Relaxed structures from a DFT study of S on Si's site next to interstitial F in Si (Fd-3m)

They can include metastable forms, forms that only their symmetry keeps from distorting, and reference structures, such as a clean host or a free molecule. Many lattices were held, and may come from another functional. Learned potentials proposed many of the starting structures, and made any amorphous part.

A supercell with the defect (1 F, 1 S and 215 Si atoms, charge +1), relaxed in r2SCAN:
217
Lattice="16.3327 0 0 0 0 16.3327 0 -16.3327 0" pbc="T T T"
Si 6.111 -15.653 0.675
Si 0.679 -15.649 0.686
Si 11.556 -15.646 0.701
Si 3.402 -12.933 0.68
Si 8.842 -12.929 0.685
Si 14.284 -12.918 0.7
Si 0.681 -10.195 0.693
Si 6.124 -10.21 0.678
Si 11.567 -10.204 0.685
Si 3.407 -7.494 0.666
Si 8.848 -7.486 0.678
Si 14.291 -7.473 0.677
Si 0.68 -4.764 0.676
Si 6.132 -4.77 0.667
Si 11.572 -4.764 0.682
Si 3.403 -2.042 0.676
Si 8.835 -2.043 0.692
Si 14.287 -2.041 0.687
Si 4.761 -14.29 2.042
Si 15.651 -14.288 2.046
Si 2.039 -11.573 2.04
Si 7.484 -11.568 2.043
Si 4.765 -8.85 2.036
Si 10.208 -8.844 2.043
Si 15.648 -8.849 2.039
Si 2.046 -6.138 2.021
Si 7.49 -6.125 2.037
Si 12.93 -6.121 2.043
Si 4.777 -3.406 2.022
Si 10.213 -3.399 2.041
Si 15.653 -3.405 2.039
Si 2.044 -0.681 2.038
Si 7.491 -0.676 2.036
Si 12.928 -0.678 2.047
Si 10.202 -14.283 2.057
Si 12.924 -11.562 2.056
Si 3.404 -15.656 3.401
Si 8.852 -15.654 3.416
Si 14.293 -15.654 3.406
Si 0.68 -12.933 3.408
Si 6.126 -12.934 3.401
Si 11.568 -12.929 3.417
Si 3.408 -10.219 3.395
Si 8.849 -10.21 3.402
Si 14.292 -10.213 3.417
Si 0.69 -7.509 3.379
Si 6.132 -7.494 3.394
Si 11.573 -7.487 3.402
Si 3.421 -4.783 3.371
Si 8.859 -4.769 3.395
Si 14.294 -4.764 3.403
Si 6.151 -2.051 3.375
Si 0.688 -2.049 3.394
Si 11.572 -2.04 3.409
Si 15.657 -6.164 4.722
Si 2.066 -3.425 4.723
Si 7.504 -3.406 4.75
Si 4.81 -0.682 4.716
Si 2.041 -14.295 4.768
Si 7.485 -14.29 4.766
Si 12.936 -14.296 4.773
Si 4.766 -11.575 4.761
Si 10.207 -11.567 4.77
Si 15.651 -11.586 4.783
Si 2.046 -8.864 4.75
Si 7.49 -8.85 4.761
Si 12.931 -8.844 4.766
Si 4.775 -6.135 4.751
Si 10.216 -6.126 4.761
Si 12.936 -3.4 4.769
Si 10.226 -0.678 4.783
Si 15.661 -0.688 4.754
Si 0.724 -4.842 6.045
Si 3.493 -2.086 6.033
Si 0.697 -15.687 6.125
Si 6.126 -15.656 6.123
Si 3.402 -12.934 6.124
Si 8.847 -12.934 6.124
Si 0.681 -10.211 6.124
Si 6.132 -10.22 6.119
Si 11.574 -10.207 6.125
Si 3.421 -7.515 6.105
Si 8.86 -7.494 6.119
Si 14.295 -7.485 6.124
Si 6.155 -4.783 6.106
Si 11.574 -4.763 6.125
Si 14.325 -2.054 6.127
Si 8.85 -2.042 6.124
Si 11.599 -15.651 6.158
Si 14.291 -12.961 6.158
Si 15.694 -3.508 7.38
Si 2.164 -0.722 7.363
Si 4.759 -14.295 7.486
Si 10.206 -14.289 7.491
Si 15.685 -14.328 7.526
Si 2.045 -11.568 7.482
Si 7.487 -11.573 7.488
Si 12.929 -11.567 7.491
Si 4.777 -8.864 7.48
Si 10.214 -8.847 7.489
Si 15.653 -8.849 7.483
Si 2.064 -6.163 7.462
Si 7.505 -6.138 7.48
Si 12.936 -6.118 7.487
Si 4.804 -3.424 7.461
Si 10.208 -3.405 7.483
Si 7.489 -0.681 7.482
Si 12.965 -0.712 7.526
Si 0.952 -2.298 8.568
Si 3.402 -15.686 8.83
Si 8.84 -15.649 8.847
Si 6.119 -12.933 8.847
Si 11.507 -12.869 8.843
Si 3.403 -10.211 8.846
Si 8.833 -10.194 8.845
Si 14.287 -10.202 8.848
Si 0.688 -7.493 8.839
Si 6.145 -7.506 8.836
Si 11.573 -7.479 8.848
Si 3.475 -4.835 8.803
Si 8.85 -4.765 8.847
Si 14.324 -4.761 8.834
Si 6.133 -2.049 8.838
Si 14.183 -15.544 8.899
Si 0.674 -12.91 8.853
Si 11.548 -2.034 8.854
F 0.023 -1.308 9.46
Si 2.002 -14.327 10.173
Si 7.48 -14.288 10.209
Si 12.828 -14.191 10.238
Si 4.744 -11.586 10.208
Si 15.641 -11.556 10.217
Si 10.172 -11.532 10.223
Si 2.044 -8.849 10.206
Si 7.486 -8.847 10.211
Si 12.928 -8.841 10.209
Si 4.8 -6.16 10.202
Si 10.225 -6.105 10.209
Si 15.659 -6.133 10.2
Si 2.139 -3.5 10.167
Si 7.488 -3.405 10.206
Si 12.963 -3.364 10.175
Si 4.773 -0.687 10.199
Si 10.193 -0.67 10.218
S 14.924 -16.295 10.939
Si 0.691 -4.761 11.536
Si 3.4 -2.053 11.536
Si 6.121 -15.653 11.567
Si 11.528 -15.633 11.591
Si 3.37 -12.961 11.568
Si 8.826 -12.918 11.575
Si 14.269 -12.891 11.59
Si 0.679 -10.202 11.572
Si 6.109 -10.213 11.567
Si 11.556 -10.188 11.576
Si 3.402 -7.485 11.564
Si 8.85 -7.473 11.568
Si 14.292 -7.483 11.567
Si 6.123 -4.764 11.565
Si 11.596 -4.732 11.57
Si 8.84 -2.041 11.572
Si 0.63 -15.543 11.677
Si 14.178 -1.997 11.681
Si 4.754 -14.296 12.923
Si 10.178 -14.272 12.948
Si 2.036 -11.567 12.93
Si 7.47 -11.561 12.936
Si 12.911 -11.539 12.948
Si 4.76 -8.844 12.928
Si 10.201 -8.831 12.936
Si 15.65 -8.841 12.932
Si 2.039 -6.118 12.924
Si 7.483 -6.121 12.928
Si 12.935 -6.115 12.925
Si 4.758 -3.4 12.924
Si 10.204 -3.396 12.932
Si 15.682 -3.364 12.898
Si 2.001 -0.711 12.895
Si 7.48 -0.678 12.932
Si 15.621 -14.191 13.031
Si 12.827 -0.653 13.032
Si 3.37 -15.651 14.262
Si 8.826 -15.646 14.304
Si 14.269 -15.633 14.331
Si 6.109 -12.928 14.291
Si 11.558 -12.92 14.301
Si 3.401 -10.207 14.285
Si 8.842 -10.204 14.292
Si 14.283 -10.187 14.303
Si 0.678 -7.479 14.287
Si 6.125 -7.487 14.286
Si 11.566 -7.471 14.292
Si 3.401 -4.763 14.286
Si 8.844 -4.764 14.287
Si 14.288 -4.732 14.264
Si 0.672 -2.034 14.312
Si 6.117 -2.04 14.287
Si 0.684 -12.869 14.352
Si 11.506 -2.046 14.354
Si 2.038 -8.847 15.645
Si 4.765 -6.126 15.644
Si 15.65 -6.105 15.635
Si 7.486 -3.399 15.646
Si 4.744 -0.678 15.634
Si 2.036 -14.288 15.654
Si 7.469 -14.283 15.658
Si 12.911 -14.272 15.681
Si 4.757 -11.566 15.652
Si 10.2 -11.561 15.659
Si 15.636 -11.533 15.686
Si 7.484 -8.844 15.652
Si 12.922 -8.83 15.658
Si 10.206 -6.117 15.653
Si 2.044 -3.405 15.652
Si 12.927 -3.396 15.656
Si 10.172 -0.665 15.687
Si 15.641 -0.669 15.667
